Relaxed structures: Cmcm La3TaO7(100) on I-43d Bi4Ge3O12(100)

2 cells of La3TaO7(100) on 1 of Bi4Ge3O12(100), with [01-1] along [001]; the film is strained by −1.7% and −4.5% in the plane and +2.6% along its normal. The learned potential PET-MAD placed the film on the substrate, for up to three pairs of terminations. DFT then relaxed up to 6 Å on each side of the interface, with the rest of the substrate held and the rest of the film rigid, and the same atoms of each slab alone.

The interface (28 Bi, 21 Ge, 48 La, 196 O and 16 Ta atoms), relaxed in r2SCAN+rVV10:
309
Lattice="10.468 0 0 0 10.468 0 0 0 57.6" pbc="T T F"
O 9.669 2.538 7.291
Ge 9.348 2.388 8.881
O 3.256 8.94 9.438
O 8.295 1.269 9.677
Bi 6.042 0.765 9.932
O 1.528 1.192 9.877
Bi 9.123 9.409 9.917
O 10.043 3.359 10.183
O 5.936 2.961 10.259
Ge 2.521 10.261 10.312
O 7.115 9.294 10.351
O 4.109 5.184 10.647
O 9.264 7.376 10.568
Bi 1.587 3.169 10.854
O 1.283 5.752 10.91
Bi 3.125 7.117 10.923
O 3.936 0.549 11.13
O 1.407 9.272 11.276
Ge 5.176 4.006 11.393
Ge 10.341 6.527 11.614
O 6.51 0.928 12.048
O 9.271 10.016 11.959
O 6.502 4.785 12.315
Bi 8.541 3.481 12.414
Bi 7.015 6.954 12.425
O 9.123 5.561 12.454
O 4.261 3.139 12.674
Ge 7.817 0.037 12.826
O 0.398 3.256 12.766
O 4.772 7.237 12.767
O 0.577 7.413 12.983
Bi 4.319 0.967 13.218
O 2.165 1.359 13.293
Bi 0.817 9.573 13.305
O 2.978 9.214 13.548
O 7.204 9.113 13.705
O 8.497 1.341 13.796
Ge 1.306 2.617 14.154
Ge 3.906 7.881 14.165
O 8.594 3.926 14.553
O 7.108 6.542 14.553
O 2.214 3.925 14.893
O 3.02 6.543 14.893
Bi 4.357 4.357 15.028
Bi 0.877 6.111 15.028
O 0.403 1.874 15.459
O 4.491 2.214 15.459
Ge 7.851 5.234 15.459
O 0.743 8.254 15.459
O 4.831 8.594 15.459
Bi 8.728 1.74 15.89
Bi 6.974 8.728 15.89
O 6.542 0.403 16.025
O 9.16 10.065 16.025
O 6.543 4.491 16.365
O 9.159 5.976 16.365
Ge 5.234 1.308 16.767
Ge 0 9.159 16.767
O 3.925 4.491 17.17
O 1.309 5.976 17.17
O 3.926 0.403 17.51
O 1.308 10.065 17.51
Bi 1.74 1.74 17.645
Bi 3.494 8.728 17.645
O 10.065 1.874 18.076
O 5.976 2.214 18.076
Ge 2.617 5.234 18.076
O 9.725 8.254 18.076
O 5.637 8.594 18.076
Bi 6.111 4.357 18.507
Bi 9.591 6.111 18.507
O 8.254 3.925 18.642
O 7.448 6.543 18.642
O 1.874 3.926 18.982
O 3.36 6.542 18.982
Ge 9.159 2.617 19.384
Ge 6.543 7.851 19.384
O 1.874 1.308 19.787
O 3.36 9.16 19.787
O 8.254 1.309 20.127
O 7.448 9.159 20.127
Bi 6.111 0.877 20.262
Bi 9.591 9.591 20.262
Ge 2.617 0 20.693
O 5.976 3.02 20.693
O 10.065 3.36 20.693
O 5.637 7.108 20.693
O 9.725 7.448 20.693
Bi 1.74 3.494 21.124
Bi 3.494 6.974 21.124
O 3.926 4.831 21.259
O 1.308 5.637 21.259
O 3.925 0.734 21.613
O 1.327 9.714 21.591
Ge 5.255 3.937 21.971
Ge 10.437 6.517 22.015
O 6.516 0.786 22.394
O 9.13 9.706 22.362
O 6.514 4.882 22.686
O 9.141 5.579 22.705
Bi 8.72 3.4 22.91
Bi 7.039 7.004 22.862
O 4.491 3.026 23.275
Ge 7.837 10.462 23.262
O 0.563 7.47 23.408
O 4.873 7.015 23.521
O 0.394 3.483 23.578
Bi 4.354 0.855 23.691
O 3.097 9.197 23.784
Bi 0.912 9.789 23.777
O 2.196 1.35 23.869
O 8.685 1.27 24.108
O 6.972 9.171 24.074
Ge 3.945 7.962 24.731
Ge 1.334 2.624 24.808
O 7.62 3.513 24.785
O 7.55 6.594 24.876
Bi 4.276 4.766 24.993
O 2.966 6.583 25.301
Bi 0.624 6.589 25.507
O 2.537 3.622 25.629
Ge 7.625 5.033 25.704
O 1.149 8.724 25.889
O 0.434 1.792 26.034
O 9.087 9.99 25.982
O 4.819 8.619 26.064
O 6.547 0.511 26.227
Bi 7.05 8.882 26.24
Bi 8.419 1.652 26.28
O 9.186 4.869 26.421
O 5.993 5.004 26.44
O 9.591 7.49 26.893
Ge 10.252 9.119 27.021
La 5.057 0.443 28.351
La 1.275 1.728 28.422
O 10.341 10.042 28.445
La 5.677 6.475 28.505
La 9.96 5.585 28.601
O 1.265 6.888 28.969
O 6.238 8.982 29.022
O 6.632 1.661 29.192
O 4.505 4.876 29.236
O 7.581 5.278 29.264
O 2.466 10.293 29.32
O 1.178 3.945 29.395
O 3.641 2.08 29.451
O 9.665 2.269 29.473
O 4.019 7.653 29.954
O 9.157 7.377 30.076
La 2.709 5.591 30.529
La 0.83 8.661 30.473
La 5.622 3.344 30.708
La 8.143 0.596 30.76
O 4.811 10.45 30.786
Ta 3.043 0.857 30.923
O 1.249 1.593 30.945
O 6.308 6.865 30.934
Ta 5.38 8.59 30.907
Ta 0.09 3.223 30.952
O 9.724 4.959 31.046
Ta 8.078 6.109 31.02
O 6.919 9.363 32.02
O 7.228 4.596 32.099
O 1.509 7.082 32.137
O 9.82 9.861 32.123
O 6.762 1.761 32.225
O 9.444 2.345 32.245
O 4.274 4.867 32.225
O 2.393 10.037 32.248
O 3.839 2.012 32.253
O 1.364 3.893 32.301
O 4.601 8.265 32.624
O 8.483 6.839 32.756
La 5.281 0.321 33.395
La 0.616 0.943 33.404
La 0.046 5.684 33.434
La 5.845 6.22 33.417
La 7.828 2.993 33.95
La 3.255 3.649 33.955
La 2.594 8.226 33.95
La 8.489 8.883 33.955
O 1.787 2.187 35.044
O 9.291 4.456 35.045
O 7.021 7.421 35.044
O 4.057 9.69 35.045
O 9.349 1.421 35.112
O 4.83 2.127 35.112
O 6.255 4.514 35.113
O 1.738 5.224 35.11
O 4.115 6.655 35.112
O 10.064 7.36 35.112
O 1.021 9.748 35.113
O 6.972 10.459 35.11
La 2.919 0.702 36.538
Ta 8.16 0.704 36.536
O 7.297 2.46 36.538
La 0.305 3.32 36.54
Ta 5.542 3.321 36.538
O 3.785 4.18 36.536
Ta 2.926 5.938 36.536
La 8.153 5.936 36.538
O 2.063 7.694 36.538
Ta 0.308 8.555 36.538
La 5.539 8.554 36.54
O 9.019 9.414 36.536
O 9.352 1.42 37.962
O 4.827 2.128 37.963
O 1.791 2.188 38.032
O 6.257 4.516 37.961
O 9.29 4.456 38.032
O 1.736 5.226 37.965
O 4.118 6.654 37.962
O 7.024 7.422 38.032
O 10.061 7.362 37.963
O 1.023 9.75 37.961
O 4.056 9.69 38.032
O 6.97 10.46 37.965
La 7.828 2.99 39.125
La 3.255 3.652 39.122
La 2.594 8.224 39.125
La 8.489 8.886 39.122
La 5.211 0.376 39.681
La 0.638 1.032 39.685
La 10.445 5.61 39.681
La 5.872 6.266 39.685
O 6.674 1.839 40.776
O 3.638 1.897 40.843
O 9.589 2.607 40.84
O 1.498 4.038 40.843
O 7.447 4.743 40.843
O 4.404 4.804 40.775
O 1.44 7.073 40.776
O 8.872 7.131 40.843
O 4.355 7.841 40.84
O 6.732 9.272 40.843
O 2.213 9.977 40.843
O 9.638 10.038 40.775
Ta 2.925 0.704 42.268
La 8.156 0.703 42.27
O 1.168 1.563 42.266
Ta 0.309 3.321 42.267
La 5.536 3.318 42.269
O 9.914 5.077 42.268
La 2.922 5.937 42.27
Ta 8.159 5.938 42.268
O 6.402 6.797 42.266
La 0.302 8.553 42.269
Ta 5.543 8.555 42.267
O 4.68 10.311 42.268
O 3.64 1.899 43.691
O 9.587 2.609 43.696
O 1.501 4.037 43.693
O 7.444 4.745 43.693
O 8.874 7.133 43.691
O 4.353 7.843 43.696
O 6.735 9.271 43.693
O 2.21 9.979 43.693
O 6.673 1.839 43.763
O 4.407 4.805 43.763
O 1.439 7.073 43.763
O 9.641 10.039 43.763
La 5.211 0.373 44.856
La 0.638 1.035 44.853
La 10.445 5.607 44.856
La 5.872 6.269 44.853
La 7.892 3.053 45.382
La 3.191 3.586 45.382
La 2.658 8.287 45.382
La 8.425 8.819 45.382
O 6.973 0.021 46.46
O 9.37 1.422 46.489
O 4.844 2.123 46.475
O 6.245 4.521 46.476
O 1.739 5.255 46.46
O 4.136 6.656 46.489
O 10.078 7.357 46.475
O 1.011 9.755 46.476
O 1.767 2.164 46.625
O 9.318 4.481 46.625
O 7.001 7.398 46.625
O 4.083 9.715 46.625
Ta 8.16 0.707 47.839
Ta 5.542 3.321 47.839
Ta 2.926 5.941 47.839
Ta 0.308 8.555 47.839
O 7.311 2.476 47.876
O 3.777 4.176 47.862
O 2.077 7.71 47.876
O 9.011 9.41 47.862
La 2.924 0.702 48.23
La 0.298 3.309 48.229
La 8.158 5.936 48.23
La 5.532 8.543 48.229
O 9.267 1.435 49.328
O 4.798 2.205 49.31
O 6.265 4.428 49.33
O 1.808 5.206 49.311
O 4.033 6.669 49.328
O 10.032 7.439 49.31
O 1.031 9.662 49.33
O 7.042 10.44 49.311
O 1.978 2.377 49.673
O 9.097 4.26 49.675
O 7.212 7.611 49.673
O 3.863 9.494 49.675
La 3.41 3.812 50.241
La 8.644 9.046 50.241
La 7.666 2.829 50.252
La 2.432 8.063 50.252

The strained slab of Cmcm La3TaO7(100) alone (48 La, 112 O and 16 Ta atoms), relaxed in r2SCAN+rVV10:
176
Lattice="10.468 0 0 0 10.468 0 0 0 35.84" pbc="T T F"
La 4.927 0.39 7.046
La 0.61 1.307 7.046
La 10.161 5.624 7.046
La 5.844 6.541 7.045
O 6.574 1.56 7.57
O 4.675 4.894 7.571
O 1.341 6.794 7.57
O 9.908 10.128 7.57
O 1.043 3.829 7.722
O 7.64 5.192 7.721
O 6.278 9.063 7.723
O 2.405 10.426 7.722
O 3.889 2.119 8.337
O 9.349 2.345 8.338
O 9.123 7.354 8.339
O 4.116 7.58 8.336
La 8.079 0.251 9.044
La 5.983 3.389 9.043
La 2.846 5.486 9.045
La 0.75 8.623 9.043
O 1.131 1.574 9.414
O 9.895 5.104 9.413
O 6.365 6.807 9.413
O 4.66 10.337 9.413
Ta 2.947 0.886 9.482
Ta 0.115 3.288 9.482
Ta 8.181 6.12 9.482
Ta 5.349 8.521 9.482
O 1.609 4.023 10.599
O 7.444 4.625 10.598
O 6.842 9.256 10.6
O 2.211 9.86 10.599
O 6.797 1.753 10.669
O 4.48 4.671 10.671
O 1.562 6.988 10.669
O 9.714 9.905 10.671
O 3.419 1.693 11.132
O 9.774 2.817 11.131
O 8.651 6.926 11.133
O 4.539 8.05 11.13
La 5.319 0.35 11.932
La 0.648 0.916 11.93
La 0.085 5.584 11.932
La 5.883 6.151 11.93
La 7.845 2.965 12.467
La 3.272 3.621 12.471
La 2.611 8.199 12.467
La 8.506 8.855 12.471
O 9.366 1.393 13.629
O 4.846 2.099 13.629
O 1.804 2.159 13.561
O 9.307 4.428 13.563
O 6.272 4.486 13.63
O 1.755 5.197 13.627
O 4.132 6.627 13.629
O 10.081 7.333 13.629
O 7.038 7.393 13.561
O 1.038 9.72 13.63
O 4.074 9.662 13.563
O 6.989 10.431 13.627
La 2.936 0.674 15.055
Ta 8.177 0.676 15.053
O 7.314 2.432 15.055
La 0.322 3.292 15.057
Ta 5.559 3.293 15.055
O 3.802 4.152 15.053
Ta 2.943 5.91 15.053
La 8.17 5.908 15.055
O 2.079 7.666 15.055
Ta 0.325 8.527 15.055
La 5.556 8.526 15.057
O 9.036 9.386 15.053
O 9.368 1.392 16.479
O 4.844 2.1 16.48
O 1.807 2.16 16.549
O 9.307 4.428 16.549
O 6.274 4.488 16.477
O 1.753 5.199 16.482
O 4.134 6.626 16.479
O 10.078 7.334 16.48
O 7.041 7.394 16.549
O 1.04 9.722 16.477
O 4.073 9.662 16.549
O 6.987 10.432 16.482
La 7.845 2.962 17.642
La 3.272 3.624 17.639
La 2.611 8.196 17.642
La 8.506 8.858 17.639
La 5.228 0.348 18.198
La 0.655 1.004 18.202
La 10.462 5.582 18.198
La 5.889 6.238 18.202
O 6.691 1.811 19.293
O 4.421 4.776 19.292
O 1.456 7.045 19.293
O 9.655 10.01 19.292
O 3.655 1.869 19.36
O 9.606 2.58 19.357
O 1.515 4.01 19.36
O 7.463 4.716 19.36
O 8.889 7.103 19.36
O 4.372 7.814 19.357
O 6.749 9.244 19.36
O 2.229 9.95 19.36
Ta 2.942 0.676 20.785
La 8.173 0.675 20.787
O 1.185 1.536 20.783
Ta 0.326 3.293 20.784
La 5.553 3.291 20.785
O 9.931 5.049 20.785
La 2.939 5.909 20.787
Ta 8.176 5.91 20.785
O 6.419 6.769 20.783
La 0.319 8.525 20.785
Ta 5.56 8.527 20.784
O 4.697 10.283 20.785
O 3.657 1.871 22.208
O 9.604 2.582 22.213
O 1.517 4.009 22.21
O 7.461 4.717 22.21
O 8.891 7.105 22.208
O 4.37 7.816 22.213
O 6.751 9.243 22.21
O 2.227 9.951 22.21
O 6.69 1.811 22.28
O 4.424 4.777 22.28
O 1.456 7.045 22.28
O 9.658 10.011 22.28
La 5.228 0.345 23.373
La 0.655 1.007 23.37
La 10.462 5.579 23.373
La 5.889 6.241 23.37
La 7.909 3.025 23.899
La 3.208 3.558 23.899
La 2.675 8.259 23.899
La 8.442 8.792 23.899
O 9.387 1.394 25.006
O 4.861 2.095 24.992
O 6.262 4.493 24.993
O 1.756 5.227 24.977
O 4.153 6.628 25.006
O 10.095 7.329 24.992
O 1.028 9.727 24.993
O 6.99 10.461 24.977
O 1.784 2.137 25.142
O 9.334 4.453 25.142
O 7.018 7.371 25.142
O 4.1 9.687 25.142
Ta 8.177 0.679 26.356
O 7.327 2.449 26.392
Ta 5.559 3.293 26.356
O 3.793 4.148 26.379
Ta 2.943 5.913 26.356
O 2.093 7.683 26.392
Ta 0.325 8.527 26.356
O 9.027 9.382 26.379
La 2.941 0.675 26.748
La 0.315 3.281 26.746
La 8.175 5.909 26.748
La 5.548 8.515 26.746
O 9.284 1.407 27.845
O 4.815 2.177 27.827
O 6.282 4.401 27.846
O 1.824 5.178 27.828
O 4.05 6.641 27.845
O 10.049 7.411 27.827
O 1.048 9.634 27.846
O 7.058 10.412 27.828
O 1.995 2.349 28.19
O 9.114 4.232 28.192
O 7.229 7.583 28.19
O 3.88 9.466 28.192
La 7.683 2.801 28.769
La 3.426 3.784 28.758
La 2.449 8.035 28.769
La 8.661 9.018 28.758
